Relaxed structures from a DFT study of these cases:
- the sublimation Ga2(tBu)2(NEtMe)2Cl2(s) → Ga2(tBu)2(NEtMe)2Cl2(g); molecular crystal, 4 formula units per primitive cell, hypothetical packing copied from the Al analogue
- the sublimation 1/2 Ga2(tBu)2(NEtMe)2Cl2(s) → GaC7ClH17N(g); molecular crystal, 4 formula units per primitive cell, hypothetical packing copied from the Al analogue
- solid Ga2(tBu)2(NEtMe)2Cl2; molecular crystal, 4 formula units per primitive cell, hypothetical packing copied from the Al analogue
- gaseous Ga2(tBu)2(NEtMe)2Cl2; 4 formula units per primitive cell, hypothetical packing copied from the Al analogue
- gaseous GaC7ClH17N, the monomer of Ga2(tBu)2(NEtMe)2Cl2; 4 formula units per primitive cell, hypothetical packing copied from the Al analogue

They can include metastable forms, forms that only their symmetry keeps from distorting, and reference structures, such as a clean host or a free molecule. Many lattices were held, and may come from another functional.

The crystal (GaC7ClH17N), relaxed in rev-vdW-DF2 with the lattice free:
{"group": "P-42_1c", "cell": {"a": 11.98, "c": 14.395}, "sites": [["C", "8e", 0.0136, 0.2404, 0.8188], ["C", "8e", 0.014, 0.6619, 0.2858], ["C", "8e", 0.0217, 0.7069, 0.4514], ["C", "8e", 0.0226, 0.2606, 0.7139], ["C", "8e", 0.0712, 0.206, 0.4492], ["C", "8e", 0.0951, 0.8227, 0.84], ["C", "8e", 0.1133, 0.1706, 0.8515], ["Cl", "8e", 0.015, 0.336, 0.047], ["Ga", "8e", 0.0107, 0.379, 0.8965], ["H", "8e", 0.0124, 0.5942, 0.2343], ["H", "8e", 0.0238, 0.1787, 0.6777], ["H", "8e", 0.0247, 0.6674, 0.5203], ["H", "8e", 0.0487, 0.692, 0.6858], ["H", "8e", 0.0573, 0.2829, 0.2708], ["H", "8e", 0.0577, 0.1455, 0.5058], ["H", "8e", 0.0738, 0.1588, 0.3836], ["H", "8e", 0.0898, 0.8855, 0.1859], ["H", "8e", 0.0914, 0.7104, 0.2753], ["H", "8e", 0.0952, 0.9036, 0.8026], ["H", "8e", 0.0995, 0.305, 0.6938], ["H", "8e", 0.1035, 0.7477, 0.4398], ["H", "8e", 0.1047, 0.8415, 0.9145], ["H", "8e", 0.1095, 0.1517, 0.9263], ["H", "8e", 0.1534, 0.2452, 0.4604], ["H", "8e", 0.1699, 0.7763, 0.8172], ["H", "8e", 0.1939, 0.2122, 0.8377], ["N", "8e", 0.0094, 0.6166, 0.3815]]}

A free molecule (14 C, 2 Cl, 2 Ga, 34 H and 2 N atoms), relaxed in rev-vdW-DF2:
54
pbc="F F F"
H -2.032 3.338 -2.873
H -2.114 3.074 -1.12
H -2.991 1.988 -2.241
H 4.534 0.533 1.638
H 3.871 -0.357 0.253
H 3.645 -0.975 1.918
H -3.053 -0.475 1.406
H -3.345 -0.059 3.106
H -1.85 -0.9 2.653
H -3.488 1.995 0.825
H -2.542 3.281 1.62
H -3.737 2.341 2.552
H -0.774 2.664 3.401
H -0.498 0.955 3.828
H -2.03 1.743 4.27
H 0.588 -3.338 -0.189
H 0.611 -4.169 -1.757
H -0.653 -2.972 -1.417
H 3.043 -2.684 -0.605
H 3.495 -1.806 -2.091
H 2.98 -3.512 -2.178
H 1.692 -1.245 -3.854
H -0.003 -1.729 -3.58
H 1.237 -2.969 -3.878
H -1.662 -1.132 -0.507
H -1.838 -0.767 -2.246
H -2.778 0.147 -1.034
H -0.078 -1.558 1.366
H 0.784 -0.863 2.766
H 1.656 -1.883 1.588
H -0.772 1.198 -3.178
H 0.083 2.337 -2.12
H 2.229 1.057 2.458
H 2.527 1.699 0.831
Cl 0.359 3.38 0.584
Cl 2.555 1.128 -2.023
C -2.064 2.562 -2.093
C 3.677 -0.068 1.297
C -2.561 -0.125 2.326
C -2.969 2.275 1.756
C -1.256 1.677 3.48
C 0.414 -3.195 -1.267
C 2.795 -2.545 -1.67
C 1.047 -2 -3.377
C -1.801 -0.32 -1.236
C 0.873 -1.114 1.694
C -0.809 1.701 -2.192
C 2.406 0.769 1.403
C -1.901 1.248 2.154
C 1.332 -2.128 -1.873
N -0.693 0.655 -1.137
N 1.178 0.095 0.898
Ga -0.447 1.331 0.767
Ga 1.126 -0.282 -1.102

A free molecule (7 C, 1 Cl, 1 Ga, 17 H and 1 N atoms), relaxed in rev-vdW-DF2:
27
pbc="F F F"
H -1.859 -0.658 -0.966
H -1.699 -2.418 -1.203
H -1.134 -1.287 -2.463
H 2.256 -3.109 -2.806
H 2.177 -1.34 -2.584
H 0.804 -2.218 -3.312
H -1.829 1.736 -0.377
H -2.259 2.494 1.173
H -2.403 0.733 0.984
H 0.469 2.893 -0.246
H 1.506 2.657 1.186
H 0.008 3.614 1.315
H 0.677 1.201 3.152
H -0.934 0.438 3.077
H -0.793 2.207 3.221
H 0.465 -3.438 -1.1
H 1.834 -2.536 -0.415
Cl 2.64 -0.385 1.15
N 0.1 -1.409 -0.72
Ga 0.586 -0.103 0.452
C -1.202 -1.441 -1.369
C 1.591 -2.271 -2.544
C -1.785 1.604 0.716
C 0.462 2.722 0.842
C -0.343 1.31 2.753
C 1.01 -2.472 -1.142
C -0.347 1.476 1.227

A free molecule (7 C, 1 Cl, 1 Ga, 17 H and 1 N atoms), relaxed in rev-vdW-DF2:
27
pbc="F F F"
H -0.343 -3.166 1.435
H 0.74 -2.475 2.667
H 1.428 -3.345 1.267
H 3.176 0.503 2.172
H 2.203 -0.707 3.037
H 1.419 0.751 2.38
H -0.756 -0.099 -3.106
H -1.78 1.356 -3.162
H -2.439 -0.171 -2.521
H 1.011 1.216 -1.785
H 0.559 2.071 -0.284
H -0.029 2.656 -1.857
H -1.892 2.034 0.527
H -3.113 1.092 -0.371
H -2.431 2.579 -1.079
H 1.977 0.016 0.044
H 2.756 -1.444 0.67
Cl -2.519 -2.07 0.084
N 0.663 -1.429 0.804
Ga -0.777 -0.759 -0.087
C 0.618 -2.658 1.583
C 2.198 -0.004 2.191
C -1.537 0.458 -2.563
C 0.192 1.744 -1.27
C -2.19 1.684 -0.474
C 1.938 -0.72 0.862
C -1.074 0.888 -1.165
